Relaxed structures: LuW on amorphous ZrO2

The learned potential PET-MAD made the oxide and the electrode by melting and quenching. DFT then relaxed the atoms toward forces of 0.1 eV/Å.

A periodic stack of oxide and electrode (Lu27O84W26Zr42), relaxed in r2SCAN:
179
Lattice="10.5 0 0 0 10.5 0 0 0 25.4117" pbc="T T T"
Zr 3.4 1.712 0.179
O 6.604 4.668 0.157
Zr 4.643 5.407 0.152
Zr 1.03 5.532 0.534
Zr 9.496 8.663 0.541
O 8.131 6.933 0.891
Zr 10.092 1.73 0.995
Zr 6.839 0.439 1.07
O 0.463 3.611 1.242
O 3.411 10.156 1.152
O 5.207 2.079 1.338
O 0.261 10.265 1.427
O 0.198 7.184 1.516
O 5.08 7.417 1.548
O 7.987 2.161 1.551
O 7.747 9.204 1.764
Zr 6.7 3.725 2.008
O 2.569 1.982 2.122
O 4.829 4.84 2.097
O 2.127 5.367 2.406
Zr 7.069 7.338 2.496
O 2.638 8.031 2.578
Zr 1.935 9.928 2.571
O 5.895 0.269 2.95
O 7.656 5.226 2.977
O 10.325 1.978 3.114
Zr 3.927 6.47 3.128
Zr 1.311 3.464 3.233
Zr 4.304 1.81 3.346
Zr 0.945 6.931 3.51
O 0.017 5.015 3.826
O 0.51 8.961 3.789
O 5.997 3.05 3.865
O 8.534 7.526 3.909
O 8.583 0.087 4.146
O 2.997 0.285 4.101
O 5.691 6.77 4.121
O 3.087 3.235 4.349
Zr 8.765 5.538 4.707
O 2.597 6.594 4.696
Zr 6.659 10.456 4.801
Zr 9.461 1.774 4.998
O 5.119 9.108 5.195
Zr 9.584 8.889 5.254
O 5.042 1.253 5.371
O 0.758 2.725 5.387
O 8.341 3.555 5.355
O 10.491 6.984 5.517
Zr 6.287 2.943 5.913
O 7.576 8.976 6.035
Zr 3.578 10.137 5.991
Zr 5.961 7.459 6.139
O 1.85 9.156 6.18
O 9.915 0.222 6.311
O 7.481 1.296 6.275
O 7.656 6.202 6.282
Zr 2.52 3.103 6.402
O 4.551 3.701 6.579
Zr 1.958 7.127 6.713
O 4.123 6.944 6.778
O 2.114 4.971 7.07
O 2.779 1.141 7.191
Lu 0.878 0.01 7.822
Lu 7.933 10.145 7.887
Lu 4.41 5.225 8.053
Lu 8.166 6.55 8.394
Lu 8.962 3.051 8.646
Lu 1.444 5.017 9.165
Lu 3.581 0.595 9.323
W 2.204 8.043 9.54
Lu 5.261 7.953 9.74
W 10.135 8.406 9.667
W 0.68 2.42 10.382
W 9.389 0.622 10.523
Lu 6.541 4.702 10.517
Lu 6.485 1.417 10.626
W 9.539 5 10.692
W 7.656 9.291 10.82
W 1.354 10.001 10.82
Lu 3.69 3.359 10.976
W 0.736 6.777 11.409
W 8.036 7.041 11.492
W 3.576 6.163 11.715
W 8.851 2.835 11.928
W 1.22 4.295 12.314
W 3.031 8.55 12.289
W 5.682 8.658 12.642
Lu 3.92 0.806 12.766
W 5.913 6.053 13.033
Lu 10.061 8.828 13.008
Lu 0.721 1.419 13.085
W 6.595 3.377 13.162
Lu 7.552 0.409 13.482
Lu 9.206 5.435 13.724
W 1.703 6.463 13.849
Lu 3.699 4.026 14.203
W 4.288 7.102 14.724
W 2.201 9.017 14.777
W 5.676 1.954 14.942
W 4.803 9.739 14.907
W 1.09 3.838 15.095
Lu 7.453 7.924 15.101
Lu 8.981 2.478 15.165
W 1.839 1.022 15.52
W 0.009 7.565 15.806
W 10.117 10.117 15.844
W 2.349 6.032 16.206
Lu 6.053 4.761 16.327
Lu 7.044 0.799 17.204
Lu 3.73 2.429 17.172
Lu 9.697 5.019 17.249
Lu 5.127 8.388 17.548
Lu 1.698 8.857 17.77
Lu 0.559 1.701 17.911
O 4.957 4.189 18.336
Lu 8.867 8.621 18.364
O 6.732 9.523 18.593
O 8.016 4.731 18.735
Zr 3.646 5.768 18.737
O 10.47 3.785 18.806
O 3.57 9.02 18.868
O 4.953 1.213 19.017
O 2.474 2.152 19.09
O 7.434 1.792 19.323
O 0.48 8.451 19.559
Zr 3.323 0.179 19.897
O 1.934 5.423 19.887
Zr 6.94 6.038 19.91
Zr 5.213 3.001 19.994
Zr 8.754 3.229 20.033
O 10.405 1.776 20.133
O 8.632 7.153 20.104
Zr 0.223 6.5 20.202
Zr 6.723 0.13 20.36
Zr 1.452 3.41 20.35
O 4.94 6.384 20.426
O 8.675 9.757 20.363
Zr 0.246 10.302 20.509
O 6.716 4.136 20.869
O 3.6 3.464 21.078
O 10.077 4.647 21.19
O 4.894 9.998 21.288
O 2.071 0.024 21.559
O 5.91 1.789 21.617
Zr 8.575 8.348 22.022
O 8.53 2.492 22.062
O 6.981 7.048 22.128
O 0.014 7.398 22.076
O 1.311 2.948 22.349
O 2.986 5.896 22.369
O 7.261 10.089 22.447
Zr 4.81 6.815 22.457
O 10.081 10.312 22.593
Zr 6.466 3.352 22.944
Zr 3.014 3.937 23.094
Zr 5.26 0.404 23.159
O 7.942 4.681 23.198
Zr 9.977 4.075 23.262
O 5.054 4.841 23.305
O 3.587 8.205 23.317
Zr 8.601 0.975 23.443
Zr 1.64 7.086 23.532
Zr 1.486 0.034 23.561
O 4.335 2.274 23.625
O 1.309 4.935 23.886
O 3.465 0.038 24.14
O 8.677 8.118 24.088
O 6.781 1.67 24.157
O 9.607 2.483 24.458
Zr 7.704 6.265 24.458
O 5.603 7.032 24.483
O 0.969 8.852 24.482
O 9.665 5.532 24.734
O 1.425 1.434 25.025
O 5.753 9.892 25.047
O 3.273 3.893 25.25
O 2.909 6.679 25.342
Zr 4.121 8.602 25.349
O 8.758 0.175 25.362

A periodic stack of oxide and electrode (Lu27O84W26Zr42), relaxed in r2SCAN:
179
Lattice="10.5 0 0 0 10.5 0 0 0 25.3876" pbc="T T T"
O 3.691 4.251 0.012
Zr 1.754 3.379 0.099
Zr 6.852 0.502 0.223
O 2.959 1.555 0.308
O 8.526 6.574 0.256
Zr 9.26 2.799 0.637
O 0.117 4.488 0.836
Zr 8.948 8.535 0.911
O 3.027 6.543 1.262
O 5.785 4.502 1.388
O 0.143 7.078 1.355
O 8.163 4.35 1.452
Zr 1.843 8.252 1.565
O 5.38 0.921 1.725
O 7.639 1.948 1.753
O 0.081 9.571 1.759
O 7.658 9.846 1.795
O 0.121 1.967 1.887
Zr 3.993 4.969 2.125
O 2.486 3.464 2.205
O 2.862 9.97 2.215
Zr 3.558 1.471 2.327
Zr 9.397 5.725 2.419
O 8.006 7.357 2.412
Zr 6.786 3.432 2.834
Zr 0.186 0.491 3.193
O 5.231 8.813 3.241
Zr 6.684 0.099 3.428
O 4.697 3.209 3.441
O 0.354 4.84 3.544
O 5.002 6.057 3.578
O 1.918 7.978 3.616
O 8.833 0.743 3.804
O 1.996 1.361 3.784
Zr 6.62 7.495 3.836
O 7.815 4.847 3.854
O 4.59 0.593 4.181
Zr 1.603 3.434 4.24
Zr 3.502 9.258 4.276
O 9.496 6.795 4.355
O 6.808 1.98 4.563
O 2.634 5.212 4.737
O 7.247 9.19 4.699
Zr 0.915 6.543 4.956
O 0.183 2.483 5.29
Zr 4.861 2.212 5.436
Zr 4.425 5.851 5.617
O 3.852 7.808 5.642
O 10.493 0.021 5.669
Zr 8.83 1.573 5.678
Zr 8.485 5.454 5.732
O 6.512 6.526 5.716
O 2.862 2.721 5.949
O 2.877 10.201 6.068
O 8.238 3.466 6.304
O 10.453 5.279 6.304
O 0.897 7.952 6.343
O 5.162 4.09 6.354
Zr 1.553 1.14 6.551
O 8.205 0.247 7.024
O 8.71 7.269 7.098
Zr 9.758 9.095 7.064
O 5.275 1.765 7.363
Lu 2.592 8.504 7.511
Lu 6.609 7.392 7.777
Lu 6.842 3.333 7.896
Lu 3.572 3.564 8.068
Lu 9.935 5.786 8.354
Lu 4.697 0.528 9.016
Lu 7.891 0.193 9.159
W 3.529 6.464 9.412
W 1.653 1.474 9.46
W 0.314 9.729 9.609
W 6.96 5.345 9.9
W 9.275 2.405 10.166
W 1.14 7.232 10.254
Lu 1.611 4.29 10.374
Lu 8.601 7.856 10.552
W 6.751 2.807 10.902
Lu 5.544 8.032 11.024
W 3.684 2.256 11.122
W 4.644 4.915 11.078
W 9.335 4.747 11.245
Lu 2.786 9.691 11.196
W 8.4 0.333 12.022
W 5.713 0.509 12.116
Lu 0.733 1.561 12.201
W 2.829 6.761 12.166
W 7.103 5.589 12.389
Lu 0.066 8.255 12.791
W 2.891 4.242 13.143
W 0.574 5.085 13.053
W 5.396 3.389 13.199
Lu 8.465 2.882 13.441
W 3.509 1.471 13.589
W 4.198 9.082 13.685
W 4.864 6.348 13.841
Lu 7.236 8.476 13.828
W 8.956 5.927 14.273
W 1.77 9.938 14.419
W 9.544 10.45 14.475
Lu 6.153 1.028 15.005
W 6.75 4.779 14.984
Lu 0.888 2.545 15.144
Lu 1.975 6.673 15.105
W 9.821 8.056 15.682
W 3.165 0.913 16.021
Lu 4.071 3.956 16.096
Lu 4.068 8.547 16.505
Lu 10.12 5.183 16.861
Lu 7.23 6.869 16.91
Lu 0.818 10.102 17.182
Lu 7.618 2.904 17.433
Lu 8.056 9.916 17.501
O 5.748 9.011 17.72
Lu 1.825 2.68 18.163
O 3.447 4.328 18.17
Lu 5.107 0.723 18.281
Zr 2.302 6.137 18.602
O 0.851 4.637 18.745
O 7.79 7.982 18.761
Zr 9.921 7.824 18.931
O 5.791 2.643 18.976
O 9.72 9.981 19.09
O 7.075 0.008 19.494
O 8.352 2.569 19.482
O 9.207 5.89 19.618
O 4.008 7.541 19.713
Zr 6.064 8.631 19.778
Zr 4.062 3.48 19.928
Zr 9.772 3.961 19.866
Zr 2.652 9.137 19.856
O 1.223 7.509 20.044
O 2.42 2.141 20.283
O 4.516 10.124 20.296
O 2.821 5.123 20.601
O 5.531 4.725 20.681
Zr 6.764 3.047 20.774
O 6.434 6.969 20.884
Zr 8.608 10.352 20.88
O 9.3 8.31 21.259
Zr 4.476 6.338 21.4
O 1.495 9.817 21.416
Zr 8.285 6.381 21.499
O 0.368 3.378 21.64
O 8.337 4.21 21.588
O 4.885 2.455 21.716
O 6.844 9.384 21.836
O 10.018 0.964 21.956
Zr 1.594 1.452 21.96
O 7.467 1.484 21.99
Zr 5.375 0.415 22.119
Zr 1.745 4.866 22.336
Zr 0.676 8.076 22.279
O 10.362 5.993 22.424
O 2.324 6.959 22.527
O 3.272 0.505 22.898
O 4.636 7.736 22.9
Zr 9.088 2.623 22.966
O 3.919 5.114 22.98
O 2.42 3.039 23.219
O 7.572 6.574 23.338
Zr 4.514 3.137 23.75
O 6.296 3.946 23.777
Zr 6.382 8.335 23.79
O 10.468 7.998 24.158
O 5.38 1.329 24.277
O 8.886 4.302 24.294
O 0.22 2.438 24.427
O 1.629 5.317 24.393
Zr 3.524 6.59 24.491
O 8.239 1.687 24.613
Zr 10.159 5.979 24.599
O 7.977 9.374 24.701
Zr 3.789 10.319 24.74
O 5.505 6.641 25.046
O 2.723 8.547 25.027
Zr 6.994 5.241 25.096
O 5.467 9.372 25.335

A periodic stack of oxide and electrode (Lu27O84W26Zr42), relaxed in r2SCAN:
179
Lattice="10.5 0 0 0 10.5 0 0 0 25.8007" pbc="T T T"
Zr 4.845 0.551 0.159
Zr 7.732 9.413 0.185
O 3.241 2.101 0.325
O 2.083 8.061 0.333
O 9.743 3.215 0.429
O 5.97 5.342 0.413
Zr 7.898 2.209 0.542
Zr 4.253 4.125 0.459
O 5.736 2.447 0.773
O 1.083 0.772 0.892
O 10.103 8.826 0.901
O 8.845 0.492 1.129
O 8.427 5.654 1.221
O 3.605 10.113 1.391
O 6.37 0.055 1.468
O 0.562 5.778 1.546
O 3.435 5.897 1.464
O 1.449 3.309 1.839
O 7.795 8.148 1.904
Zr 6.517 6.507 2.009
O 5.183 8.028 1.973
Zr 3.188 8.017 2.072
Zr 9.663 7.22 2.162
Zr 2.584 1.529 2.332
O 7.735 3.192 2.408
Zr 9.765 4.01 2.372
O 4.007 3.552 2.483
Zr 10.125 10.462 2.654
Zr 2.341 4.875 2.962
O 10.101 2.007 3.144
Zr 5.84 2.563 3.217
Zr 5.525 9.814 3.252
O 1.575 10.487 3.322
O 4.346 1.071 3.363
O 2.2 6.892 3.543
O 9.083 5.769 3.567
O 10.271 8.492 3.576
O 6.178 6.018 3.834
O 3.75 9.029 3.915
O 0.486 4.294 4.121
O 6.709 1.003 4.219
O 2.29 2.157 4.465
O 6.736 8.817 4.55
O 9.229 0.002 4.597
O 3.122 4.884 4.838
O 5.416 3.358 4.986
Zr 0.257 2.255 5.08
Zr 2.771 10.486 5.129
Zr 9.598 5.421 5.468
Zr 2.695 6.778 5.585
Zr 6.632 7.03 5.555
Zr 10.243 8.995 5.644
O 9.024 3.291 5.664
O 8.868 7.368 5.742
O 1.85 8.724 5.833
Zr 7.375 10.348 5.855
O 0.79 0.512 6.111
Zr 3.442 3.352 6.149
O 4.639 7.106 6.16
Zr 7.012 3.186 6.307
O 7.51 5.257 6.343
O 0.822 6.111 6.324
O 3.267 1.25 6.793
O 1.256 3.181 6.791
O 8.943 9.703 7.054
O 7.053 1.38 7.299
O 5.053 3.302 7.507
Lu 4.93 1.077 8.13
Lu 1.407 1.313 8.076
Lu 4.73 8.155 8.068
Lu 1.224 4.899 8.201
Lu 7.632 5.214 8.544
Lu 8.011 8.628 8.677
Lu 4.447 4.324 9.402
Lu 7.778 1.757 9.683
W 9.378 6.318 10.337
W 6.038 6.83 10.338
W 10.022 3.699 10.441
W 1.056 7.952 10.47
W 5.577 9.5 10.509
W 2.256 2.57 10.581
W 2.913 10.184 10.56
W 3.58 7.346 10.767
W 0.418 0.699 11.01
W 4.824 1.52 11.105
W 1.595 5.092 11.271
W 9.373 8.895 11.29
W 7.544 4.601 11.461
Lu 7.359 0.141 12.517
Lu 4.562 5.095 12.745
W 1.242 9.273 12.653
Lu 7.141 7.398 12.866
Lu 9.897 6.115 12.994
W 6.053 2.606 13.132
Lu 9.841 2.694 13.051
W 2.278 6.987 13.129
Lu 2.89 1.719 13.24
Lu 4.388 9.143 13.309
W 9.43 9.193 14.137
W 7.258 4.5 14.243
Lu 1.697 4.575 14.824
W 0.605 7.513 15.237
Lu 7.907 1.549 15.308
W 5.179 0.596 15.395
W 6.952 9.116 15.419
Lu 2.019 10.069 15.425
W 9.463 4.442 15.481
W 5.87 6.546 15.583
W 3.307 6.816 15.555
W 8.478 6.843 15.728
Lu 4.636 3.573 15.951
W 4.498 8.952 16.622
Lu 0.138 2.158 16.986
Lu 9.547 9.216 17.236
Lu 7.421 4.191 17.35
Lu 0.047 5.732 17.776
Lu 3.49 1.05 18.045
Zr 3.892 6.012 18.128
Lu 1.944 8.473 18.068
Lu 6.647 0.334 18.231
Lu 6.807 7.483 18.247
O 4.399 3.965 18.37
O 1.85 6.349 18.965
O 0.558 2.228 19.104
O 0.029 8.682 19.28
O 5.168 1.472 19.427
O 7.106 4.037 19.463
O 2.522 10.18 19.48
O 5.061 6.994 19.649
Zr 0.546 0.182 19.791
O 6.589 9.283 19.842
Zr 4.441 9.027 19.906
O 10.084 4.924 20.057
Zr 5.264 3.369 20.214
O 7.663 6.655 20.245
Zr 8.604 8.661 20.405
Zr 1.117 6.43 20.837
Zr 0.494 3.155 20.885
Zr 8.158 4.755 21.106
O 2.462 7.902 21.178
O 9.574 10.316 21.346
O 1.37 1.331 21.412
O 1.77 4.604 21.495
O 4.567 5.163 21.534
Zr 5.932 6.802 21.523
O 9.944 7.29 21.58
O 4.113 2.616 21.836
O 6.669 3.482 21.83
O 4.068 9.939 21.891
O 9.353 2.874 21.969
O 7.036 0.813 22.313
O 7.458 8.454 22.303
Zr 2.973 1.128 22.65
Zr 9.006 0.924 22.948
O 7.844 5.837 22.928
Zr 5.883 9.655 22.938
Zr 3.288 4.417 23
Zr 2.928 8.26 23.081
O 4.846 7.717 23.198
Zr 6.2 2.476 23.465
O 2.501 6.279 23.534
Zr 9.19 7.613 23.461
O 2.121 2.72 23.601
O 4.776 1.011 23.898
O 0.742 8.061 23.961
O 2.4 10.092 24.01
O 4.802 3.88 24.24
O 9.168 9.593 24.234
O 0.072 1.217 24.325
O 7.555 3.497 24.642
O 9.928 5.944 24.636
O 7.472 1.019 24.736
O 7.785 7.521 25.044
O 5.885 9.45 24.994
Zr 7.856 5.438 25.064
Zr 0.636 9.824 25.174
O 2.306 4.494 25.307
Zr 1.317 6.331 25.342
Zr 1.191 2.587 25.527

A periodic stack of oxide and electrode (Lu27O84W26Zr42), relaxed in r2SCAN:
179
Lattice="10.5 0 0 0 10.5 0 0 0 25.1199" pbc="T T T"
O 5.569 3.979 0.003
Zr 10.207 7.327 0.028
Zr 3.106 9.167 0.025
Zr 7.227 5.454 0.056
O 8.847 2.166 0.335
Zr 3.973 5.513 0.454
Zr 6.756 2.214 0.594
O 7.442 0.049 0.676
O 8.171 7.148 0.947
O 3.599 7.458 1.157
O 0.278 1.224 1.446
O 0.203 3.92 1.355
O 10.06 9.216 1.605
O 5.15 1.514 1.696
O 7.678 4.056 1.651
O 0.347 6.688 1.848
O 5.993 8.753 1.827
O 2.715 9.956 1.79
O 3.172 4.035 1.854
O 5.624 5.872 1.946
Zr 9.47 2.527 2.442
O 7.627 1.671 2.724
Zr 1.356 5.074 2.702
Zr 1.047 10.413 2.718
Zr 4.665 7.549 2.905
Zr 6.5 10.421 2.9
Zr 3.911 2.494 2.987
Zr 9.514 7.79 3.15
Zr 6.844 4.953 3.317
O 3.14 6.328 3.591
O 8.348 6.216 3.74
O 10.486 3.816 3.798
O 8.09 9.41 3.751
O 2.473 1.221 3.873
O 10.23 1.22 3.932
O 5.263 3.733 3.888
O 4.904 9.217 4.067
O 0.449 9.067 4.164
O 5.358 1.188 4.345
O 0.452 6.295 4.267
O 2.559 3.819 4.437
O 5.724 6.423 4.536
O 7.794 3.887 4.906
Zr 1.119 2.427 5.054
Zr 4.031 5.231 5.203
Zr 9.441 5.346 5.375
Zr 9.337 10.047 5.44
Zr 6.406 2.533 5.575
Zr 1.174 7.667 5.674
Zr 4.232 10.414 5.685
O 7.959 1.175 6.16
Zr 6.638 7.449 6.187
O 2.655 9.153 6.214
O 0.247 0.973 6.373
O 0.071 3.77 6.365
O 5.079 3.898 6.431
O 2.659 6.217 6.385
O 7.992 8.995 6.685
O 5.344 9.098 6.748
O 8.007 6.085 6.867
O 5.297 1.236 6.96
Lu 9.372 2.327 7.419
Lu 3.893 7.636 7.599
Lu 1.316 5.067 7.711
Lu 1.316 10.163 7.691
Lu 9.437 7.66 7.847
Lu 6.855 10.381 7.905
Lu 4.419 2.874 8.155
Lu 7.399 5.35 8.973
Lu 1.554 2.106 9.793
Lu 1.665 7.542 10.083
Lu 4.08 10.189 10.07
W 4.691 6.396 10.236
W 6.572 8.151 10.188
Lu 8.32 2.207 10.294
W 2.749 4.646 10.292
W 10.497 4.816 10.254
Lu 9.48 9.782 10.553
W 9.232 6.885 11.219
Lu 5.522 3.432 11.332
W 6.632 0.009 11.597
W 8.653 4.461 12.094
W 6.629 6.232 12.062
W 2.861 3.093 12.386
Lu 1.692 10.193 12.397
Lu 0.111 2.28 12.518
Lu 4.387 8.242 12.49
Lu 1.33 5.769 12.746
W 4.519 0.851 12.834
W 7.722 8.463 12.867
W 7.412 2.091 13.105
W 4.487 5.294 13.433
W 8.911 0.087 13.501
W 0.284 8.28 14.045
W 8.95 6.468 14.052
W 7.048 4.565 14.276
W 5.216 2.767 14.385
W 6.102 10.076 14.568
W 2.61 1.532 14.698
W 6.174 7.135 14.756
Lu 10.049 3.749 14.853
W 2.739 4.122 14.914
W 0.356 0.39 15.044
W 3.143 7.015 14.982
W 3.577 9.653 14.978
W 0.856 6.322 15.649
Lu 7.902 1.707 16.032
Lu 8.453 8.756 16.069
Lu 5.082 4.986 16.757
Lu 4.715 1.306 17.047
Lu 1.215 2.264 17.083
Lu 8.657 5.664 17.055
Lu 1.478 8.902 17.113
Lu 4.836 8.403 17.366
O 7.08 1.668 18.037
O 7.072 5.081 18.431
O 4.785 6.393 18.439
O 4.8 3.134 18.561
O 2.425 1.078 18.748
O 10.348 2.361 18.714
O 10.057 5.74 18.814
O 5.055 10.338 18.766
O 3.044 8.341 18.861
O 0.217 9.226 18.876
O 2.162 4.52 19.157
Zr 6.82 3.246 19.292
Zr 7.035 0.058 19.39
Zr 6.727 6.879 19.439
Zr 9.643 7.587 19.583
Zr 0.308 0.615 19.692
Zr 0.119 4.081 19.788
Zr 3.236 2.861 19.873
Zr 3.366 6.143 19.876
Zr 3.411 9.993 19.979
O 7.809 8.746 20.079
O 8.619 3.687 20.546
O 8.993 0.562 20.557
O 1.297 2.406 20.851
O 8.262 6.447 20.865
O 5.171 6.595 20.964
O 3.822 1.297 21.124
O 1.613 10.275 21.146
O 6.12 3.119 21.225
O 3.622 4.359 21.246
O 2.268 7.044 21.294
O 6.563 0.231 21.495
O 10.133 8.558 21.55
O 0.342 5.033 21.562
O 4.323 9.193 21.626
Zr 7.879 1.959 21.842
Zr 8.356 9.321 22.075
Zr 8.889 5.161 22.262
Zr 1.476 8.665 22.511
Zr 2.033 1.702 22.683
Zr 4.914 0.462 22.82
Zr 4.955 7.462 22.769
Zr 5.205 3.781 22.908
O 6.8 8.332 22.927
O 9.107 3.23 22.97
Zr 1.978 5.56 22.977
O 6.952 5.028 23.133
O 8.699 0.474 23.153
O 0.469 6.92 23.3
O 3.913 2.254 23.411
O 1.587 3.591 23.422
O 2.826 10.417 23.437
O 4.085 5.439 23.457
O 6.423 1.922 23.635
O 3.057 7.718 23.601
O 0.499 1.364 23.967
O 8.917 8.763 24.25
O 9.259 5.381 24.442
O 5.047 9.574 24.399
Zr 10.389 3.341 24.547
O 0.996 9.066 24.586
O 5.742 6.873 24.715
Zr 9.647 0.153 25.021
O 2.015 5.601 25.07
Zr 6.935 8.658 25.1

A periodic stack of oxide and electrode (Lu27O84W26Zr42), relaxed in r2SCAN:
179
Lattice="10.5 0 0 0 10.5 0 0 0 25.0921" pbc="T T T"
Zr 2.263 2.301 0.152
Zr 2.173 7.908 0.235
Zr 9.771 0.146 0.318
O 0.589 9.037 0.268
Zr 9.946 5.576 0.392
O 5.759 9.335 0.361
O 3.418 3.993 0.517
Zr 7.491 2.769 0.625
O 3.628 0.919 0.855
O 6.44 6.875 0.922
O 0.768 3.762 1.028
O 1.146 6.379 1.183
O 3.803 6.497 1.158
O 8.671 4.382 1.357
O 1.01 0.959 1.477
O 9.005 1.632 1.699
O 5.997 4.287 1.741
O 3.184 8.94 1.736
O 9.139 6.829 1.847
Zr 5.058 8.128 1.916
O 8.89 9.64 1.946
O 6.573 1.716 2.146
Zr 2.398 4.915 2.07
Zr 7.462 5.745 2.432
Zr 2.693 0.279 2.643
Zr 0.207 2.435 2.681
Zr 7.888 0.497 3.165
Zr 9.724 8.191 3.256
O 6.093 9.469 3.325
Zr 5.721 3.102 3.439
O 3.868 4.198 3.408
O 5.597 6.817 3.462
O 4.166 1.568 3.616
O 0.868 9.411 3.695
O 1.052 4.042 3.753
O 7.567 4.175 3.842
O 2.6 6.42 3.905
O 1.451 1.356 4.079
O 9.396 1.479 4.158
O 8.171 6.742 4.168
O 3.454 9.576 4.413
O 8.569 9.342 4.516
Zr 2.755 2.85 4.617
O 0.259 7.156 4.702
O 6.594 1.386 4.771
Zr 6.807 8.176 4.756
Zr 4.293 5.747 4.963
Zr 2.088 8.165 5.111
Zr 4.867 0.33 5.287
O 5.499 4.099 5.267
Zr 0.739 5.371 5.35
Zr 0.097 0.322 5.458
Zr 7.49 4.984 5.739
O 2.716 4.509 5.935
O 6.137 6.538 5.914
O 3.532 1.648 6.088
O 9.517 5.042 6.272
O 3.644 7.202 6.299
O 6.072 9.264 6.331
O 1.158 9.369 6.496
O 0.76 1.82 6.631
O 9.011 0.269 6.806
Zr 7.3 1.453 6.853
O 7.412 3.452 7.017
Lu 5.418 7.572 7.699
Lu 2.501 1.939 7.938
Lu 2.823 5.527 7.983
Lu 9.853 1.99 8.34
Lu 9.973 5.714 8.334
Lu 8.438 9.205 8.265
Lu 1.373 8.872 8.644
Lu 5.122 0.388 8.797
Lu 6.536 3.782 8.983
W 1.656 3.84 10.008
W 7.351 6.397 10.045
W 7.594 1.18 10.075
W 4.006 2.714 10.544
W 9.611 7.506 10.592
Lu 3.913 8.541 10.565
W 9.814 10.285 10.62
W 1.536 6.308 10.741
W 2.392 0.73 10.869
Lu 7.004 9.001 11.123
W 0.198 2.053 11.178
Lu 9.338 4.433 11.171
Lu 4.511 5.517 11.227
W 5.295 0.72 11.624
W 1.312 8.732 11.781
Lu 6.666 3.357 12.322
W 7.687 6.45 12.623
W 8.309 0.685 12.734
Lu 1.879 3.94 12.897
W 9.422 8.812 12.996
W 0.21 6.449 13.078
W 5.184 7.951 13.143
W 0.723 0.502 13.184
W 3.259 9.983 13.298
W 2.865 7.058 13.37
W 9.803 2.578 14.024
W 5.981 0.239 14.061
Lu 4.251 2.387 14.162
W 8.898 4.818 14.255
W 7.191 8.443 14.478
W 1.257 8.682 14.628
W 7.236 2.425 14.849
Lu 5.794 5.454 14.812
W 9.416 7.234 15.246
Lu 9.24 10.449 15.513
Lu 1.909 1.039 16.032
Lu 1.215 5.211 15.985
Lu 4.048 8.512 16.028
Lu 6.392 0.696 17.006
Lu 8.788 3.335 17.108
Lu 7.599 8.114 17.377
Lu 0.955 8.393 17.461
Lu 4.045 3.23 17.787
O 2.324 4.695 17.917
O 3.229 7.688 17.872
O 2.168 1.914 18.101
O 7.877 4.608 18.591
O 7.503 1.749 18.682
O 4.794 5.038 18.744
O 9.981 2.244 18.845
O 0.929 6.883 19.028
Lu 9.168 0.246 19.119
Zr 1.11 3.443 19.172
Zr 9.411 6.02 19.178
Zr 3.151 6.213 19.172
O 1.176 9.773 19.158
O 7.356 7.162 19.295
Zr 3.003 0.336 19.399
O 4.051 2.28 19.84
O 4.867 10.086 19.896
Zr 5.973 1.376 20.023
Zr 6.397 5.455 19.994
Zr 8.696 3.332 20.185
O 9.453 8.915 20.288
Zr 6.377 8.714 20.423
O 6.524 3.387 20.548
O 4.938 7.146 20.596
Zr 0.908 8.296 20.639
O 2.574 4.362 20.675
O 7.377 10.498 20.877
O 0.189 3.661 21.088
O 2.449 6.824 21.102
O 2.055 1.296 21.162
O 2.735 9.281 21.242
O 10.322 6.46 21.354
O 9.579 1.184 21.621
Zr 3.421 2.757 21.836
O 5.27 1.698 22.041
O 6.641 5.45 22.011
O 7.677 7.977 22.128
Zr 8.887 9.78 22.125
Zr 1.42 5.304 22.195
O 8.438 3.649 22.298
Zr 8.605 5.824 22.401
Zr 3.876 7.759 22.41
O 0.351 9.196 22.464
Zr 6.387 3.352 22.709
Zr 1.923 10.466 22.748
O 5.488 9.292 22.778
Zr 10.221 2.646 22.905
O 4.511 4.119 23.068
O 1.79 3.426 23.176
O 3.282 1.383 23.526
O 10.261 4.92 23.545
O 2.366 6.655 23.587
O 5.163 6.882 23.761
O 3.131 9.204 23.884
O 0.734 1.108 24.028
O 8.372 9.708 24.134
Zr 4.944 0.293 24.181
Zr 6.902 8.062 24.169
O 8.544 6.729 24.29
O 6.221 1.812 24.399
O 8.928 2.055 24.405
O 6.818 4.356 24.453
Zr 4.997 5.202 24.988
